Relaxed structures: R-3m KBiS2(10-11) on P63/mmc MoTe2(0001)

4 cells of KBiS2(10-11) on 11 of MoTe2(0001), with [2-31-1] along [5-4-10]; the film is strained by +0.9% and −3.0% in the plane and +0.7% along its normal. The learned potential PET-MAD placed the film on the substrate, for up to three pairs of terminations. DFT then relaxed up to 6 Å on each side of the interface, with the rest of the substrate held and the rest of the film rigid, and the same atoms of each slab alone.

The interface (24 Bi, 24 K, 44 Mo, 48 S and 88 Te atoms), relaxed in r2SCAN+rVV10:
228
Lattice="-1.7729 9.2123 0 -12.4104 -3.0708 0 0 0 61.44" pbc="T T F"
Te -10.642 -2.047 6.525
Te -12.415 1.024 6.525
Te -8.87 1.024 6.525
Te -5.324 1.024 6.525
Te -1.778 1.024 6.525
Te -10.642 4.094 6.525
Te -7.097 4.094 6.525
Te -3.551 4.094 6.525
Te -8.87 7.165 6.525
Te -5.324 7.165 6.525
Te -1.778 7.165 6.525
Mo -12.417 -1.023 8.315
Mo -8.872 -1.023 8.315
Mo -5.326 -1.023 8.315
Mo -10.644 2.048 8.315
Mo -7.099 2.048 8.315
Mo -3.553 2.048 8.315
Mo -12.417 5.119 8.315
Mo -8.872 5.119 8.315
Mo -5.326 5.119 8.315
Mo -1.78 5.119 8.315
Mo -3.553 8.19 8.315
Te -10.643 -2.047 10.109
Te -12.416 1.024 10.109
Te -8.87 1.023 10.109
Te -5.325 1.024 10.109
Te -1.779 1.024 10.109
Te -10.643 4.094 10.109
Te -7.098 4.094 10.109
Te -3.552 4.094 10.109
Te -8.87 7.165 10.109
Te -5.325 7.165 10.109
Te -1.779 7.165 10.109
Te -12.41 -1.024 13.587
Te -8.865 -1.024 13.587
Te -5.319 -1.024 13.587
Te -10.637 2.047 13.587
Te -7.092 2.047 13.587
Te -3.546 2.047 13.587
Te -12.41 5.118 13.587
Te -8.865 5.118 13.587
Te -5.319 5.118 13.587
Te -1.773 5.118 13.587
Te -3.546 8.189 13.587
Mo -10.637 -2.047 15.382
Mo -12.41 1.024 15.382
Mo -8.865 1.024 15.382
Mo -5.319 1.024 15.382
Mo -1.773 1.024 15.382
Mo -10.637 4.094 15.382
Mo -7.092 4.094 15.382
Mo -3.546 4.094 15.382
Mo -8.865 7.165 15.382
Mo -5.319 7.165 15.382
Mo -1.773 7.165 15.382
Te -12.41 -1.024 17.177
Te -8.865 -1.024 17.177
Te -5.319 -1.024 17.177
Te -10.637 2.047 17.177
Te -7.092 2.047 17.177
Te -3.546 2.047 17.177
Te -12.41 5.118 17.177
Te -8.865 5.118 17.177
Te -5.319 5.118 17.177
Te -1.773 5.118 17.177
Te -3.546 8.189 17.177
Te -10.637 -2.047 20.706
Te -12.41 1.024 20.706
Te -8.865 1.024 20.706
Te -5.319 1.024 20.706
Te -1.773 1.024 20.706
Te -10.637 4.094 20.706
Te -7.092 4.094 20.706
Te -3.546 4.094 20.706
Te -8.865 7.165 20.706
Te -5.319 7.165 20.706
Te -1.773 7.165 20.706
Mo -12.41 -1.024 22.502
Mo -8.865 -1.024 22.502
Mo -5.319 -1.024 22.502
Mo -10.637 2.047 22.502
Mo -7.092 2.047 22.502
Mo -3.546 2.047 22.502
Mo -12.41 5.118 22.502
Mo -8.865 5.118 22.502
Mo -5.319 5.118 22.502
Mo -1.773 5.118 22.502
Mo -3.546 8.189 22.502
Te -10.637 -2.047 24.297
Te -12.41 1.024 24.297
Te -8.865 1.024 24.297
Te -5.319 1.024 24.297
Te -1.773 1.024 24.297
Te -10.637 4.094 24.297
Te -7.092 4.094 24.297
Te -3.546 4.094 24.297
Te -8.865 7.165 24.297
Te -5.319 7.165 24.297
Te -1.773 7.165 24.297
Te -12.399 -1.028 27.782
Te -8.864 -1.028 27.776
Te -5.304 -1.03 27.782
Te -10.633 2.049 27.768
Te -7.082 2.048 27.781
Te -3.533 2.043 27.782
Te -12.407 5.117 27.79
Te -8.864 5.129 27.765
Te -5.301 5.125 27.762
Te -1.771 5.115 27.794
Te -3.529 8.191 27.798
Mo -7.08 4.13 29.549
Mo -10.632 -2.045 29.584
Mo -12.39 1.017 29.568
Mo -8.876 1.016 29.564
Mo -5.297 1.014 29.573
Mo -1.76 1.037 29.585
Mo -10.623 4.09 29.567
Mo -3.564 4.084 29.577
Mo -5.308 7.148 29.578
Mo -8.863 7.168 29.569
Mo -1.76 7.162 29.592
Te -7.091 2.08 31.296
Te -1.768 5.085 31.348
Te -12.395 -1.015 31.387
Te -8.856 -1.024 31.373
Te -5.308 -1.035 31.368
Te -3.543 2.044 31.387
Te -10.629 2.05 31.374
Te -12.382 5.118 31.37
Te -8.853 5.123 31.365
Te -5.322 5.114 31.39
Te -3.544 8.194 31.367
Bi -7.238 0.82 34.425
Bi -1.939 7.118 34.372
S -12.383 -2.733 34.936
S -6.991 3.284 34.874
S -4.327 6.539 34.943
S -9.657 0.393 34.961
K -12.806 0.184 35.499
K -7.454 6.254 35.491
K -3 0.275 35.734
K -10.046 3.351 35.696
S -13.166 3.099 36.482
S -6.076 -0.036 36.589
S -3.414 3.135 36.711
S -10.512 6.205 36.703
Bi -5.99 2.764 37.526
Bi -3.495 5.719 37.54
Bi -13.095 5.862 37.526
Bi -8.821 -0.428 37.568
S -6.109 5.385 38.335
S -11.442 -0.745 38.359
S -8.747 2.317 38.483
S -3.431 8.456 38.489
K -4.727 -0.91 39.296
K -11.829 2.18 39.263
K -2.093 2.159 39.321
K -9.18 5.231 39.311
S -7.855 -1.035 40.127
S -5.196 2.036 40.127
S -12.287 5.106 40.127
S -2.536 5.106 40.127
Bi -10.519 -1.457 41.057
Bi -7.86 1.614 41.057
Bi -5.2 4.685 41.057
Bi -2.541 7.756 41.057
S -10.52 1.196 41.997
S -0.769 1.196 41.997
S -7.861 4.267 41.997
S -5.201 7.338 41.997
K -3.868 1.024 42.829
K -10.959 4.095 42.829
K -1.208 4.095 42.829
K -8.3 7.166 42.829
S -9.623 -2.22 43.662
S -6.963 0.85 43.662
S -4.304 3.921 43.662
S -1.645 6.992 43.662
Bi -12.287 -2.642 44.592
Bi -9.627 0.429 44.592
Bi -6.968 3.5 44.592
Bi -4.309 6.57 44.592
S -12.288 0.011 45.532
S -2.537 0.011 45.532
S -9.628 3.082 45.532
S -6.969 6.153 45.532
K -5.635 -0.161 46.364
K -12.727 2.91 46.364
K -2.976 2.91 46.364
K -10.068 5.98 46.364
S -8.731 -0.335 47.197
S -6.072 2.736 47.197
S -13.163 5.807 47.197
S -3.412 5.807 47.197
Bi -11.395 -0.756 48.127
Bi -8.736 2.314 48.127
Bi -6.076 5.385 48.127
Bi -3.417 8.456 48.127
S -11.396 1.896 49.067
S -1.645 1.897 49.067
S -8.737 4.967 49.067
S -6.077 8.038 49.067
K -7.408 -1.3 49.869
K -4.741 1.756 49.938
K -11.833 4.827 49.938
K -2.089 4.842 49.869
S -7.833 1.618 50.697
S -2.514 7.759 50.697
S -10.477 -1.454 50.847
S -5.158 4.687 50.847
Bi -10.599 1.158 51.699
Bi -0.69 1.271 51.667
Bi -7.782 4.341 51.667
Bi -5.28 7.3 51.699
S -0.763 3.874 52.482
S -7.855 6.945 52.482
S -3.408 0.855 52.783
S -10.499 3.926 52.783
K -6.533 0.592 53.428
K -13.624 3.663 53.428
K -3.829 3.812 53.662
K -10.921 6.883 53.662
S -12.271 -2.614 54.251
S -9.556 0.592 54.3
S -6.952 3.528 54.251
S -4.237 6.734 54.3
Bi -2.219 -0.074 54.908
Bi -9.311 2.997 54.908

The strained slab of R-3m KBiS2(10-11) alone (24 Bi, 24 K and 48 S atoms), relaxed in r2SCAN+rVV10:
96
Lattice="-1.7729 9.2123 0 -12.4104 -3.0708 0 0 0 34.56" pbc="T T F"
Bi -7.262 0.929 6.991
Bi -1.944 7.071 6.991
S -12.354 -2.803 7.596
S -9.626 0.399 7.632
S -7.033 3.339 7.596
S -4.308 6.54 7.632
K -12.755 0.127 8.209
K -7.439 6.267 8.212
K -2.952 0.258 8.466
K -10.043 3.329 8.464
S -6.081 -0.002 9.114
S -13.172 3.069 9.113
S -3.407 3.126 9.405
S -10.499 6.197 9.404
Bi -8.795 -0.425 10.213
Bi -5.984 2.769 10.192
Bi -3.476 5.716 10.212
Bi -13.076 5.84 10.193
S -11.415 -0.763 11.024
S -6.096 5.379 11.024
S -8.74 2.306 11.184
S -3.421 8.447 11.184
K -4.739 -0.904 11.942
K -11.83 2.166 11.947
K -2.079 2.154 12.012
K -9.17 5.225 12.012
S -7.84 -1.043 12.811
S -5.181 2.028 12.811
S -12.273 5.099 12.811
S -2.522 5.099 12.811
Bi -10.504 -1.465 13.741
Bi -7.845 1.606 13.741
Bi -5.186 4.677 13.741
Bi -2.526 7.748 13.741
S -10.506 1.188 14.681
S -0.755 1.188 14.681
S -7.846 4.259 14.681
S -5.187 7.33 14.681
K -3.853 1.016 15.513
K -10.945 4.087 15.513
K -1.194 4.087 15.513
K -8.286 7.158 15.513
S -9.608 -2.228 16.346
S -6.949 0.843 16.346
S -4.289 3.913 16.346
S -1.63 6.984 16.346
Bi -12.272 -2.65 17.276
Bi -9.613 0.421 17.276
Bi -6.953 3.492 17.276
Bi -4.294 6.563 17.276
S -12.273 0.003 18.216
S -2.522 0.003 18.216
S -9.614 3.074 18.216
S -6.955 6.145 18.216
K -5.621 -0.169 19.048
K -12.713 2.902 19.048
K -2.962 2.902 19.048
K -10.053 5.973 19.048
S -8.716 -0.343 19.881
S -6.057 2.728 19.881
S -13.149 5.799 19.881
S -3.398 5.799 19.881
Bi -11.38 -0.764 20.811
Bi -8.721 2.307 20.811
Bi -6.062 5.377 20.811
Bi -3.402 8.448 20.811
S -11.382 1.889 21.751
S -1.631 1.889 21.751
S -8.722 4.96 21.751
S -6.063 8.03 21.751
K -7.393 -1.308 22.553
K -4.727 1.748 22.622
K -11.819 4.819 22.622
K -2.075 4.834 22.553
S -7.818 1.61 23.381
S -2.5 7.751 23.381
S -10.462 -1.462 23.531
S -5.144 4.68 23.531
Bi -10.585 1.15 24.382
Bi -0.676 1.263 24.351
Bi -7.768 4.334 24.351
Bi -5.266 7.292 24.382
S -0.748 3.866 25.166
S -7.84 6.937 25.166
S -3.393 0.847 25.467
S -10.485 3.918 25.467
K -6.518 0.584 26.112
K -13.61 3.655 26.112
K -3.815 3.804 26.346
K -10.907 6.875 26.346
S -12.257 -2.622 26.935
S -6.938 3.52 26.935
S -9.541 0.584 26.984
S -4.222 6.726 26.984
Bi -2.205 -0.082 27.592
Bi -9.296 2.989 27.592
